Relaxed crystal structures

Rb4ZnP2 (R-3m), relaxed in HSE06:
{"group": "R-3m", "cell": {"a": 5.921, "c": 26.92}, "sites": [["Zn", "3a", 0, 0, 0], ["P", "6c", 0, 0, 0.0824], ["Rb", "6c", 0, 0, 0.2084], ["Rb", "6c", 0, 0, 0.3832]]}

Cs4ZnP2 (R-3m), relaxed in HSE06:
{"group": "R-3m", "cell": {"a": 6.2, "c": 27.555}, "sites": [["Zn", "3a", 0, 0, 0], ["P", "6c", 0, 0, 0.0805], ["Cs", "6c", 0, 0, 0.2084], ["Cs", "6c", 0, 0, 0.3789]]}

CsZnP (Cmcm), relaxed in HSE06:
{"group": "Cmcm", "cell": {"a": 7.125, "b": 12.758, "c": 5.953}, "sites": [["Zn", "4a", 0, 0, 0], ["P", "4c", 0, 0.13, 0.25], ["Cs", "4c", 0, 0.7002, 0.25]]}

Cs2HgZnP2 (C2/m), relaxed in HSE06:
{"group": "C2/m", "cell": {"a": 8.904, "b": 7.501, "c": 6.748, "beta": 90.78}, "sites": [["Zn", "2a", 0, 0, 0], ["Hg", "2c", 0, 0, 0.5], ["P", "4i", 0.1789, 0, 0.2362], ["Cs", "4i", 0.6268, 0, 0.2476]]}

Cs4HgZnP2 (R-3m), relaxed in HSE06:
{"group": "R-3m", "cell": {"a": 6.245, "c": 28.131}, "sites": [["Zn", "3a", 0, 0, 0], ["Hg", "3b", 0, 0, 0.5], ["P", "6c", 0, 0, 0.0789], ["Cs", "6c", 0, 0, 0.2093], ["Cs", "6c", 0, 0, 0.3704]]}

CsZnP (I4/mmm), relaxed in HSE06:
{"group": "I4/mmm", "cell": {"a": 11.922, "c": 7.305}, "sites": [["Zn", "8h", 0.129, 0.129, 0], ["P", "8i", 0.2643, 0, 0], ["Cs", "8j", 0.1907, 0.5, 0]]}

Cs16HgZn4P8 (R-3m), relaxed in HSE06:
{"group": "R-3m", "cell": {"a": 12.424, "c": 27.706}, "sites": [["Zn", "3a", 0, 0, 0], ["Zn", "9e", 0.5, 0, 0], ["Hg", "3b", 0, 0, 0.5], ["P", "6c", 0, 0, 0.08], ["P", "18h", 0.5002, 0.4998, 0.0801], ["Cs", "6c", 0, 0, 0.2072], ["Cs", "18h", 0.5003, 0.4997, 0.2089], ["Cs", "6c", 0, 0, 0.3685], ["Cs", "18h", 0.5008, 0.4992, 0.3794]]}

Rb16HgZn4P8 (R-3m), relaxed in HSE06:
{"group": "R-3m", "cell": {"a": 11.869, "c": 27.072}, "sites": [["Zn", "3a", 0, 0, 0], ["Zn", "9e", 0.5, 0, 0], ["Hg", "3b", 0, 0, 0.5], ["P", "6c", 0, 0, 0.0819], ["P", "18h", 0.5007, 0.4993, 0.0819], ["Rb", "6c", 0, 0, 0.2071], ["Rb", "18h", 0.5001, 0.4999, 0.209], ["Rb", "6c", 0, 0, 0.3716], ["Rb", "18h", 0.5008, 0.4992, 0.3839]]}

Cs28HgZn7P14 (R-3), relaxed in HSE06:
{"group": "R-3", "cell": {"a": 16.419, "c": 27.639}, "sites": [["Zn", "3a", 0, 0, 0], ["Zn", "18f", 0.1432, 0.4279, 0], ["Hg", "3b", 0, 0, 0.5], ["P", "6c", 0, 0, 0.0803], ["P", "18f", 0.1436, 0.429, 0.0802], ["P", "18f", 0.8552, 0.5706, 0.0803], ["Cs", "6c", 0, 0, 0.2074], ["Cs", "18f", 0.1421, 0.4279, 0.209], ["Cs", "18f", 0.8578, 0.5715, 0.2083], ["Cs", "6c", 0, 0, 0.3681], ["Cs", "18f", 0.1424, 0.4272, 0.3794], ["Cs", "18f", 0.8575, 0.5711, 0.3791]]}

Cs28HgZn7P14 (R3), relaxed in HSE06:
{"group": "R3", "cell": {"a": 16.465, "c": 28.6}, "sites": [["Zn", "3a", 0, 0, 0.951], ["Hg", "3a", 0, 0, 0.0374], ["P", "3a", 0, 0, 0.1182], ["P", "3a", 0, 0, 0.8765], ["Cs", "3a", 0, 0, 0.233], ["Cs", "3a", 0, 0, 0.7615], ["Cs", "3a", 0, 0, 0.3814], ["Cs", "3a", 0, 0, 0.6133], ["Zn", "9b", 0.1421, 0.4275, 0.0027], ["Zn", "9b", 0.8576, 0.5728, -0.0077], ["P", "9b", 0.1454, 0.4291, 0.0806], ["P", "9b", 0.8544, 0.5715, 0.9143], ["P", "9b", 0.8634, 0.5754, 0.0699], ["P", "9b", 0.1365, 0.4242, 0.925], ["Cs", "9b", 0.1468, 0.4289, 0.2061], ["Cs", "9b", 0.8525, 0.5709, 0.7891], ["Cs", "9b", 0.8578, 0.5688, 0.1959], ["Cs", "9b", 0.1416, 0.4301, 0.7988], ["Cs", "9b", 0.1355, 0.4241, 0.3751], ["Cs", "9b", 0.8646, 0.5761, 0.6193], ["Cs", "9b", 0.8595, 0.5769, 0.381], ["Cs", "9b", 0.1429, 0.4265, 0.6141]]}
